Relaxed structures from a DFT study of the asymmetric 44.4° grain boundary (1 -11 5)/(-1 -1 1) (Σ21) in L12 Al3Sc

They can include metastable forms and reference structures, such as a clean host or a free molecule. Learned potentials proposed many of the starting structures, and made any amorphous part.

A form of the boundary (288 Al and 96 Sc atoms), relaxed in r2SCAN:
384
Lattice="10.0101 0 -0.0074 5.0051 20.2277 -0.0011 -4.8469 -2.1271 33.091" pbc="T T T"
Al 4.177 1.855 0.14
Sc 9.175 1.855 0.15
Al 6.676 11.977 0.194
Al 11.682 11.973 0.194
Al 2.499 5.564 0.466
Sc 7.503 5.567 0.459
Al 5.014 15.693 0.556
Al 10.014 15.698 0.554
Sc 5.842 9.286 0.814
Al 10.844 9.292 0.83
Al 8.35 19.395 0.858
Al 13.345 19.406 0.858
Al 1.669 2.887 1.134
Al 6.676 2.883 1.16
Sc 4.175 13.011 1.212
Al 9.175 13.011 1.222
Al 5 6.597 1.466
Al 9.999 6.6 1.478
Al 7.515 16.726 1.564
Sc 12.52 16.721 1.569
Al 0.834 0.185 1.864
Sc 5.843 0.211 1.87
Al 3.34 10.321 1.854
Al 8.332 10.331 1.866
Sc 4.172 3.906 2.16
Al 9.163 3.921 2.155
Al 11.682 14.041 2.234
Al 6.681 14.039 2.251
Sc 2.494 7.635 2.49
Al 7.489 7.637 2.498
Al 5.022 17.749 2.584
Al 10.024 17.756 2.596
Al 3.349 1.228 2.86
Al 8.34 1.231 2.888
Al 5.839 11.355 2.883
Sc 10.847 11.357 2.885
Al 1.661 4.952 3.153
Al 6.664 4.96 3.156
Al 4.187 15.065 3.258
Sc 9.178 15.077 3.267
Al 5.003 8.667 3.494
Al 9.992 8.675 3.505
Sc 7.528 18.791 3.582
Al 12.543 18.808 3.583
Sc 0.849 2.252 3.795
Al 5.839 2.259 3.916
Al 3.352 12.377 3.909
Al 8.337 12.38 3.924
Al 4.147 5.974 4.149
Sc 9.154 5.997 4.165
Al 6.681 16.112 4.313
Al 11.683 16.088 4.289
Al 2.473 9.688 4.531
Sc 7.485 9.688 4.562
Al 5.024 19.766 4.639
Al 10.041 19.825 4.623
Al 8.329 3.329 4.837
Al 3.313 3.281 4.862
Al 10.848 13.412 4.95
Sc 5.844 13.412 4.99
Al 1.62 7.04 5.169
Al 6.656 7.03 5.228
Sc 4.176 17.09 5.281
Al 9.145 17.135 5.331
Al 2.567 0.608 5.619
Al 4.978 10.705 5.556
Al 10.002 10.716 5.598
Sc 7.544 0.693 5.708
Al 0.808 4.324 5.805
Sc 5.79 4.371 5.835
Al 3.343 14.409 5.966
Al 8.366 14.435 5.973
Sc 4.126 8.02 6.108
Al 11.698 18.188 6.141
Al 9.169 8.068 6.199
Al 0.147 1.646 6.36
Al 6.64 18.181 6.4
Sc 2.499 11.678 6.569
Al 7.483 11.696 6.583
Al 4.965 1.713 6.67
Al 3.242 5.362 6.758
Al 8.259 5.367 6.859
Sc 10.822 15.453 7.024
Al 5.854 15.541 7.097
Al 1.604 9.067 7.405
Al 6.525 9.139 7.38
Sc 9.228 19.196 7.413
Al 10.025 12.749 7.609
Sc 2.397 2.721 7.656
Sc 0.753 6.315 7.827
Al 5.005 12.566 7.847
Al 7.151 3.126 8.007
Al 5.735 6.409 7.989
Al 8.197 16.471 8.082
Sc 4.102 18.882 8.084
Al 1.608 0.003 8.213
Al 4.131 9.976 8.249
Al 3.481 16.155 8.177
Sc 9.128 10.142 8.279
Al 6.558 0.27 8.408
Al 9.815 3.75 8.379
Al 8.98 1.351 8.502
Al 4.704 3.918 8.465
Sc 7.552 13.643 8.55
Al 2.58 13.695 8.465
Al 3.223 7.432 8.636
Al 8.19 7.449 8.664
Al 11.334 17.723 8.653
Al 3.426 0.442 10.254
Sc 5.979 10.555 10.446
Al 3.352 11.92 10.415
Sc 5.879 16.227 10.354
Al 8.411 17.891 10.369
Al 1.054 4.712 10.505
Al 10.967 10.489 10.506
Sc 0.884 1.779 10.622
Al 5.922 1.881 10.565
Al 3.43 3.223 10.626
Sc 0.968 7.647 10.618
Al 5.948 7.618 10.588
Al 8.483 11.833 10.574
Al 5.664 13.384 10.554
Sc 10.79 13.38 10.564
Al 8.504 15.099 10.64
Al 3.344 17.684 10.616
Al 5.828 19.09 10.569
Al 8.379 0.255 10.749
Al 8.414 3.228 10.662
Sc 6.02 4.749 10.741
Al 8.617 5.959 10.737
Al 3.501 9.063 10.714
Al 3.322 14.833 10.698
Al 10.851 16.301 10.733
Al 3.493 6.082 10.765
Al 8.452 9.081 10.785
Sc 10.876 19.249 10.832
Al 10.05 11.921 12.931
Al 5.043 11.958 12.891
Sc 7.55 13.398 12.87
Al 5.055 14.848 12.919
Al 7.532 16.306 12.907
Al 5.077 17.7 12.939
Sc 7.571 19.201 12.922
Al 0.076 0.372 12.996
Al 2.559 1.823 12.99
Sc 7.581 1.823 13.025
Al 0.08 3.274 12.984
Al 5.094 3.279 13.025
Sc 2.601 4.698 13.031
Al 0.117 6.152 13.023
Al 5.113 6.178 13.032
Al 2.591 7.6 13.021
Sc 7.605 7.583 13.045
Al 5.102 9.076 12.963
Al 10.104 9.052 13.004
Sc 2.557 10.51 12.974
Al 7.552 10.505 12.974
Al 2.522 13.383 12.956
Al 10.052 14.835 12.996
Sc 2.544 16.294 13.038
Al 10.039 17.739 13.025
Al 5.057 0.422 13.057
Al 7.598 4.702 13.083
Al 12.569 19.162 13.072
Al 4.241 10.503 15.325
Sc 9.237 10.497 15.347
Al 1.718 11.947 15.327
Al 6.726 11.953 15.304
Sc 4.221 13.39 15.299
Al 9.211 13.387 15.307
Al 1.71 14.826 15.345
Al 6.725 14.836 15.295
Al 4.242 16.275 15.338
Sc 9.22 16.284 15.339
Al 6.736 17.725 15.326
Al 1.74 0.378 15.359
Al 6.737 0.39 15.391
Al -0.747 1.826 15.378
Sc 4.236 1.837 15.384
Al 1.748 3.263 15.39
Al 6.756 3.276 15.405
Sc -0.732 4.717 15.395
Al 4.264 4.718 15.408
Al 1.764 6.157 15.4
Al 6.762 6.161 15.405
Sc 4.255 7.612 15.372
Al 9.268 7.607 15.373
Al 1.743 9.058 15.366
Al 6.75 9.053 15.369
Al 11.727 17.729 15.378
Sc 4.244 19.159 15.35
Al 9.223 19.175 15.368
Al 0.921 -1.07 17.72
Sc 5.9 -1.054 17.737
Al -1.583 0.376 17.709
Sc 0.924 1.821 17.749
Al 5.902 1.83 17.75
Al 8.434 3.279 17.742
Sc 0.907 7.608 17.741
Al 8.4 9.047 17.721
Al 3.393 9.052 17.719
Al 0.876 10.498 17.714
Sc 5.889 10.493 17.715
Al 3.382 11.944 17.682
Al 8.379 11.948 17.688
Al 5.88 13.386 17.679
Sc 10.875 13.388 17.693
Al 3.388 14.829 17.682
Al 8.396 14.842 17.698
Sc 5.908 16.268 17.704
Al 10.891 16.278 17.71
Al 3.406 17.715 17.696
Al 8.404 17.727 17.729
Al 3.408 0.38 17.762
Al 3.419 3.269 17.793
Al 0.933 4.718 17.781
Sc 5.923 4.715 17.788
Al 3.418 6.152 17.784
Al 8.426 6.158 17.76
Al 5.902 7.602 17.763
Al -2.425 -1.057 20.016
Sc 2.539 10.522 20.043
Al 2.545 13.403 20.004
Al 5.087 17.683 20.031
Al 0.105 0.366 20.063
Al 5.067 0.405 20.148
Sc 7.6 1.811 20.05
Al 0.091 3.27 20.092
Al 7.621 4.722 20.132
Al 2.592 7.6 20.113
Sc 7.586 7.595 20.114
Al 5.041 9.029 20.124
Al 0.04 9.053 20.084
Al 7.553 10.505 20.067
Al 5.031 11.927 20.055
Al 10.026 11.953 20.064
Sc 7.543 13.407 20.056
Al 5.05 14.826 20.063
Al 10.063 14.831 20.103
Sc 2.562 16.282 20.062
Al 7.584 16.282 20.098
Al 10.068 17.733 20.091
Sc 2.573 -1.096 20.166
Al 2.612 1.799 20.18
Al 5.088 3.257 20.169
Sc 2.593 4.707 20.218
Al 5.101 6.147 20.197
Al 0.094 6.184 20.157
Sc -0.732 -1.144 22.256
Al 1.691 9.024 22.302
Al 6.651 12.023 22.323
Sc 4.124 13.356 22.347
Al 1.765 17.85 22.339
Al -0.708 1.804 22.355
Al 1.64 3.006 22.448
Al 6.822 3.272 22.389
Al 6.643 9.042 22.373
Al 1.527 12.146 22.351
Al 1.73 14.876 22.426
Al 4.315 -0.985 22.519
Al 6.8 0.421 22.471
Sc -0.647 4.725 22.523
Al 4.48 4.721 22.533
Al 1.661 6.272 22.513
Al 4.195 10.487 22.499
Sc 9.176 10.458 22.47
Al 6.714 14.882 22.462
Al 4.221 16.224 22.523
Sc 9.26 16.326 22.466
Sc 4.165 7.55 22.642
Al -0.823 7.616 22.582
Al 9.089 13.393 22.583
Al 1.732 0.214 22.719
Sc 4.265 1.878 22.734
Al 6.791 6.184 22.673
Al 6.718 17.663 22.833
Al -1.19 0.382 24.435
Al 1.953 10.656 24.424
Sc 2.592 4.462 24.538
Al 6.921 10.673 24.452
Al 7.563 4.41 24.623
Al 5.439 14.187 24.622
Al 1.164 16.754 24.586
Al 0.328 14.355 24.709
Al 3.586 17.835 24.68
Sc 1.015 7.963 24.809
Al 6.013 8.129 24.838
Al 6.663 1.95 24.91
Al 8.536 18.102 24.875
Sc 6.041 -0.777 25.003
Al 1.947 1.634 25.006
Al 4.409 11.696 25.098
Al 2.993 14.979 25.081
Al 5.138 5.539 25.24
Sc 9.391 11.79 25.261
Sc 7.747 15.384 25.432
Al 0.119 5.356 25.479
Sc 0.915 -1.091 25.675
Al 3.618 8.966 25.708
Al 8.54 9.038 25.683
Al 4.289 2.564 25.99
Sc -0.678 2.652 26.063
Al 1.885 12.737 26.229
Al 6.901 12.743 26.33
Al 5.179 16.392 26.418
Al 2.66 6.409 26.505
Sc 7.645 6.427 26.518
Al 3.504 -0.076 26.688
Al 9.996 16.459 26.727
Al -1.554 -0.083 26.947
Al 0.975 10.037 26.889
Sc 6.018 10.085 26.979
Al 1.778 3.67 27.115
Al 6.801 3.696 27.122
Sc 4.353 13.734 27.253
Al 9.336 13.781 27.283
Sc 2.6 17.412 27.379
Al 0.141 7.389 27.49
Al 5.166 7.4 27.532
Al 7.577 17.497 27.469
Al 0.999 0.97 27.757
Sc 5.968 1.015 27.807
Al 3.488 11.075 27.859
Al 8.524 11.065 27.918
Al -0.705 4.693 28.138
Sc 4.299 4.693 28.098
Al 6.83 14.824 28.225
Al 1.815 14.776 28.251
Al 5.12 -1.661 28.449
Al 0.102 -1.72 28.465
Sc 2.659 8.417 28.526
Al 7.67 8.417 28.557
Al -1.539 2.017 28.799
Al 3.463 1.993 28.775
Sc 0.99 12.108 28.923
Al 5.996 12.131 28.939
Al 1.806 5.725 29.164
Al 6.792 5.728 29.179
Al 4.304 15.846 29.172
Sc 9.294 15.853 29.293
Al -2.399 -0.703 29.505
Sc 2.616 -0.686 29.505
Al 0.152 9.43 29.583
Al 5.14 9.438 29.594
Sc 0.966 3.028 29.821
Al 5.957 3.04 29.829
Al 3.48 13.145 29.931
Al 8.483 13.153 29.935
Sc -0.703 6.748 30.203
Al 4.305 6.75 30.205
Al 1.804 16.874 30.199
Al 6.795 16.877 30.228
Al 0.12 0.349 30.492
Al 5.122 0.356 30.504
Al 2.655 10.468 30.589
Sc 7.65 10.47 30.597
Al 3.463 4.066 30.837
Al -1.538 4.064 30.854
Al 0.981 14.184 30.932
Sc 5.972 14.199 30.928
Al 1.812 7.774 31.222
Al 6.804 7.784 31.234
Sc 4.301 17.894 31.217
Al 9.309 17.92 31.224
Sc -2.376 1.384 31.519
Al 2.629 1.379 31.523
Al 0.144 11.505 31.61
Al 5.144 11.508 31.622
Al 0.969 5.094 31.865
Sc 5.968 5.094 31.876
Al 3.467 15.222 31.928
Al 8.474 15.218 31.954
Al -3.201 -1.301 32.23
Al 1.793 -1.29 32.23
Al -0.7 8.813 32.258
Sc 4.301 8.819 32.274
Al 0.13 2.407 32.534
Al 5.13 2.412 32.531
Sc 2.641 12.538 32.629
Al 7.645 12.541 32.621
Al -1.538 6.132 32.894
Al 3.468 6.128 32.894
Sc 0.969 16.25 32.938
Al 5.967 16.25 32.948

A form of the boundary (288 Al and 96 Sc atoms), relaxed in r2SCAN:
384
Lattice="10.0101 0 -0.0009 5.0051 20.2277 0.0054 -4.9626 -1.8406 33.1159" pbc="T T T"
Al 4.175 1.857 0.143
Sc 9.176 1.853 0.15
Al 6.671 11.976 0.19
Al 11.679 11.973 0.194
Al 2.499 5.564 0.471
Sc 7.512 5.569 0.457
Al 5.008 15.696 0.552
Al 10.007 15.694 0.554
Sc 5.847 9.287 0.815
Al 10.847 9.292 0.832
Al 13.345 19.401 0.84
Al 8.343 19.398 0.862
Al 6.68 2.886 1.148
Al 1.667 2.885 1.152
Sc 4.173 13.013 1.211
Al 9.168 13.009 1.226
Al 5.012 6.6 1.464
Al 10.008 6.597 1.486
Al 7.506 16.727 1.565
Sc 12.516 16.718 1.56
Al 0.829 0.197 1.872
Sc 5.844 0.205 1.853
Al 3.346 10.324 1.862
Al 8.336 10.329 1.871
Sc 4.178 3.911 2.151
Al 9.18 3.914 2.159
Al 11.68 14.042 2.234
Al 6.677 14.039 2.251
Sc 2.507 7.637 2.494
Al 7.5 7.633 2.508
Al 5.012 17.755 2.585
Al 10.011 17.754 2.586
Al 3.334 1.231 2.853
Al 8.351 1.228 2.871
Al 5.844 11.357 2.887
Sc 10.851 11.36 2.889
Al 6.686 4.953 3.149
Al 1.669 4.941 3.163
Al 4.183 15.07 3.259
Sc 9.17 15.079 3.264
Al 5.019 8.671 3.502
Al 10.001 8.673 3.506
Sc 7.501 18.797 3.582
Al 12.541 18.792 3.551
Sc 0.833 2.238 3.864
Al 5.838 2.258 3.855
Al 3.355 12.386 3.915
Al 8.34 12.386 3.931
Al 4.191 5.983 4.129
Sc 9.17 5.978 4.182
Al 6.671 16.118 4.314
Al 11.678 16.092 4.283
Al 2.489 9.695 4.542
Sc 7.495 9.695 4.575
Al 10.002 19.807 4.578
Al 5.013 19.792 4.724
Al 3.326 3.279 4.842
Al 8.347 3.29 4.864
Sc 5.846 13.419 4.992
Al 10.852 13.432 4.953
Al 1.655 7.025 5.164
Al 6.692 7.019 5.251
Sc 4.169 17.112 5.28
Al 9.127 17.142 5.318
Al 2.528 0.62 5.601
Sc 7.492 0.634 5.558
Al 4.988 10.719 5.565
Al 10.013 10.736 5.605
Al 0.817 4.294 5.836
Sc 5.837 4.34 5.797
Al 3.346 14.445 5.968
Al 8.364 14.452 5.972
Sc 4.16 8.018 6.12
Al 11.679 18.193 6.119
Al 9.21 8.078 6.18
Al 6.615 18.18 6.418
Al 4.984 1.671 6.544
Sc 2.505 11.715 6.584
Al 7.481 11.711 6.606
Al -0.02 1.589 6.683
Al 3.323 5.351 6.728
Al 8.297 5.322 6.915
Sc 10.813 15.5 7.032
Al 5.85 15.542 7.093
Al 1.648 9.083 7.4
Al 6.554 9.127 7.426
Sc 9.209 19.214 7.374
Sc 2.527 2.7 7.593
Al 7.576 2.731 7.606
Al 10.03 12.794 7.618
Sc 0.81 6.346 7.78
Al 5.008 12.621 7.853
Al 5.798 6.327 8.011
Sc 4.043 19.164 8.03
Al 3.49 16.314 8.131
Al 8.19 16.517 8.078
Al 1.635 0.028 8.194
Al 4.176 10.034 8.234
Sc 9.16 10.176 8.278
Al 6.51 0.361 8.356
Al 5.109 3.646 8.442
Al -0.087 3.685 8.403
Al 2.591 13.795 8.463
Al 8.284 7.471 8.624
Sc 7.555 13.7 8.554
Al 11.324 17.823 8.635
Al 3.322 7.492 8.678
Al 2.77 4.973 9.324
Al 3.424 0.472 10.159
Sc 5.863 16.38 10.339
Sc 5.957 10.719 10.449
Al 3.323 12.082 10.441
Al 8.401 17.992 10.358
Al 5.966 7.816 10.52
Al 10.941 10.595 10.53
Al 5.633 13.541 10.538
Al 5.774 19.272 10.542
Al 8.368 0.525 10.564
Sc 0.881 1.941 10.585
Al 5.948 1.983 10.559
Al 8.307 3.407 10.578
Sc 0.913 7.724 10.619
Al 8.48 11.928 10.573
Sc 10.771 13.504 10.557
Al 8.478 15.214 10.628
Al 3.337 17.848 10.577
Al 0.612 4.854 10.732
Al 3.436 9.276 10.695
Al 3.296 15.003 10.675
Al 10.829 16.432 10.732
Al 3.525 3.046 10.763
Sc 5.787 4.917 10.818
Al 8.349 6.176 10.848
Al 8.399 9.169 10.784
Sc 10.886 19.371 10.81
Al 3.602 6.636 11.086
Al 5.008 12.104 12.891
Al 10.012 12.064 12.936
Al 2.491 13.54 12.949
Sc 7.52 13.539 12.861
Al 5.024 14.995 12.908
Al 7.505 16.449 12.895
Al 5.049 17.845 12.931
Sc 7.532 19.334 12.912
Al 0.029 0.514 12.963
Sc 7.539 1.955 13.013
Al 0.008 3.389 13.016
Sc 2.546 4.835 12.976
Al 5.029 9.194 12.954
Al 10.045 9.19 13.012
Al 7.505 10.649 12.978
Sc 2.51 10.673 12.992
Al 10.024 14.979 12.992
Sc 2.521 16.449 13.027
Al 10.015 17.887 13.021
Al 12.571 19.323 13.027
Al 5.017 0.554 13.052
Al 2.481 1.947 13.059
Al 5.054 3.395 13.095
Al 7.525 4.837 13.115
Al 0.025 6.3 13.068
Sc 7.532 7.745 13.107
Al 2.456 7.782 13.136
Al 5.092 6.282 13.194
Al 4.201 10.654 15.32
Al 1.67 12.105 15.324
Al 6.687 12.107 15.303
Sc 4.182 13.543 15.292
Al 9.173 13.54 15.305
Al 1.675 14.985 15.343
Al 6.687 14.989 15.288
Al 4.203 16.428 15.339
Sc 9.181 16.43 15.345
Al 6.696 17.873 15.325
Al 1.687 0.516 15.375
Al 6.692 0.525 15.393
Al -0.801 1.962 15.391
Sc 4.184 1.965 15.419
Al 1.698 3.41 15.402
Al 6.701 3.409 15.434
Sc -0.793 4.85 15.429
Al 4.193 4.853 15.446
Al 1.707 6.285 15.421
Al 9.226 7.749 15.4
Sc 4.202 7.765 15.419
Al 1.691 9.219 15.401
Al 6.698 9.207 15.386
Sc 9.189 10.646 15.351
Al 11.691 17.882 15.379
Sc 4.202 19.305 15.352
Al 9.181 19.316 15.375
Al 6.715 6.305 15.464
Al 0.869 -0.919 17.741
Al -1.641 0.515 17.737
Al 3.352 9.19 17.73
Al 8.359 9.177 17.715
Al 0.824 10.648 17.716
Sc 5.848 10.631 17.697
Al 3.334 12.092 17.652
Al 8.342 12.111 17.695
Al 5.857 13.543 17.67
Sc 10.843 13.547 17.687
Al 3.349 14.987 17.682
Al 8.351 14.987 17.714
Sc 5.865 16.432 17.697
Al 10.851 16.435 17.725
Al 3.357 17.872 17.723
Al 8.362 17.88 17.741
Sc 5.847 -0.909 17.764
Al 3.353 0.523 17.791
Sc 0.868 1.966 17.771
Al 5.847 1.969 17.777
Al 3.363 3.408 17.828
Al 8.375 3.412 17.773
Al 0.877 4.857 17.811
Sc 5.868 4.854 17.824
Al 3.362 6.29 17.813
Al 8.379 6.291 17.792
Al 5.848 7.743 17.796
Sc 0.861 7.75 17.765
Al 4.957 12.115 19.922
Al 7.593 10.615 19.98
Sc 2.517 10.652 20.009
Al 10.024 12.097 20.048
Al 2.524 13.56 20.001
Al 4.996 15.001 20.021
Al -2.521 -0.926 20.089
Al 0.035 0.51 20.095
Sc 7.529 1.947 20.089
Al 0.026 3.417 20.124
Al 2.545 7.747 20.138
Sc 7.54 7.724 20.124
Al 0.005 9.206 20.104
Sc 7.504 13.562 20.14
Al 10.042 15.008 20.1
Sc 2.511 16.442 20.103
Al 7.568 16.45 20.057
Al 5.032 17.843 20.063
Sc 2.517 -0.938 20.204
Al 5.001 0.551 20.185
Al 2.545 1.948 20.221
Al 5.025 3.402 20.208
Al 7.559 4.857 20.167
Al 0.037 6.332 20.18
Al 5.041 6.293 20.225
Al 5.02 9.203 20.162
Al 10.021 17.883 20.153
Sc 2.53 4.857 20.255
Al 6.448 11.761 22.03
Sc -0.836 -0.975 22.306
Al 1.65 9.228 22.332
Al 1.7 12.22 22.268
Sc 4.263 13.479 22.298
Al -0.779 1.964 22.384
Al 6.754 3.393 22.441
Al 6.613 9.121 22.421
Al 9.437 13.543 22.384
Al 6.525 15.351 22.353
Al 6.713 0.549 22.539
Al 1.572 3.183 22.488
Al 1.569 6.469 22.543
Sc 9.136 10.673 22.497
Al 1.743 14.99 22.538
Sc 9.169 16.455 22.531
Al 4.276 -0.875 22.574
Sc -0.722 4.893 22.559
Al 4.416 4.856 22.578
Al -0.891 7.801 22.586
Al 4.083 10.58 22.596
Al 4.102 16.414 22.557
Al 1.682 17.872 22.552
Al 6.727 6.315 22.675
Sc 4.092 7.678 22.667
Al 1.648 0.404 22.758
Sc 4.186 2.017 22.777
Al 6.626 17.924 22.957
Al 7.279 13.424 23.792
Al 6.728 10.904 24.438
Al -1.274 0.574 24.481
Al 1.766 10.926 24.492
Sc 2.495 4.697 24.562
Al 7.459 4.601 24.653
Al 10.136 14.712 24.713
Al 4.94 14.75 24.674
Sc 0.889 8.221 24.838
Al 3.539 18.036 24.76
Al 5.874 8.363 24.882
Al 8.414 18.369 24.922
Al 1.86 1.879 25.038
Al 6.56 2.082 24.985
Sc 6.007 -0.767 25.086
Al 4.251 12.07 25.105
Al 5.042 5.776 25.263
Sc 9.24 12.05 25.336
Al 0.019 5.602 25.498
Al 2.474 15.666 25.51
Sc 7.522 15.696 25.523
Sc 0.841 -0.818 25.742
Al 3.496 9.27 25.69
Al 8.401 9.314 25.716
Al 4.2 2.855 26.023
Sc -0.764 2.897 26.084
Al 1.752 13.075 26.201
Al 6.727 13.045 26.388
Al 10.07 16.807 26.433
Al 2.568 6.685 26.51
Sc 7.544 6.682 26.532
Al 5.065 16.725 26.572
Al 3.434 0.217 26.698
Al 0.84 10.319 26.936
Al -1.629 0.203 26.997
Sc 5.89 10.378 26.996
Al 1.685 3.945 27.144
Al 6.704 3.952 27.148
Sc 4.212 14.057 27.319
Al 9.232 14.103 27.28
Al 0.037 7.661 27.511
Al 7.521 17.776 27.515
Al 5.062 7.678 27.551
Sc 2.558 17.763 27.558
Al 0.923 1.255 27.798
Sc 5.88 1.285 27.836
Al 3.358 11.378 27.865
Al 8.395 11.371 27.952
Sc 4.203 4.977 28.124
Al -0.802 4.964 28.163
Al 1.703 15.107 28.252
Al 6.724 15.118 28.274
Al 5.037 -1.395 28.392
Al 0.047 -1.41 28.538
Sc 2.554 8.702 28.541
Al 7.561 8.702 28.574
Al -1.629 2.304 28.833
Al 3.379 2.278 28.802
Sc 0.88 12.419 28.934
Al 5.859 12.413 28.987
Al 1.71 6.011 29.185
Al 6.695 6.011 29.201
Al 4.211 16.139 29.261
Sc 9.216 16.158 29.252
Sc 2.549 -0.4 29.534
Al -2.491 -0.396 29.565
Al 0.048 9.723 29.61
Al 5.031 9.725 29.614
Sc 0.879 3.317 29.852
Al 5.867 3.327 29.857
Al 3.364 13.443 29.967
Al 8.381 13.456 29.953
Sc -0.801 7.036 30.227
Al 4.205 7.04 30.229
Al 1.699 17.169 30.245
Al 6.715 17.166 30.263
Al 0.038 0.642 30.53
Al 5.037 0.641 30.531
Al 2.55 10.763 30.608
Sc 7.543 10.76 30.622
Al -1.631 4.354 30.882
Al 3.373 4.357 30.865
Al 0.87 14.483 30.957
Sc 5.872 14.485 30.965
Al 1.713 8.067 31.245
Al 9.221 18.2 31.244
Al 6.704 8.072 31.254
Sc 4.206 18.192 31.263
Sc -2.467 1.679 31.556
Al 2.544 1.67 31.551
Al 0.042 11.799 31.63
Al 5.037 11.796 31.652
Al 0.881 5.388 31.89
Sc 5.876 5.383 31.905
Al 3.37 15.511 31.968
Al 8.383 15.511 31.964
Al -3.295 -1.004 32.276
Al 1.707 -1.001 32.254
Al -0.797 9.105 32.284
Sc 4.203 9.11 32.301
Al 0.042 2.703 32.562
Al 5.042 2.701 32.564
Al 7.55 12.833 32.645
Sc 2.537 12.828 32.659
Al -1.629 6.424 32.922
Al 3.378 6.42 32.926
Sc 0.874 16.543 32.966
Al 5.874 16.54 32.973
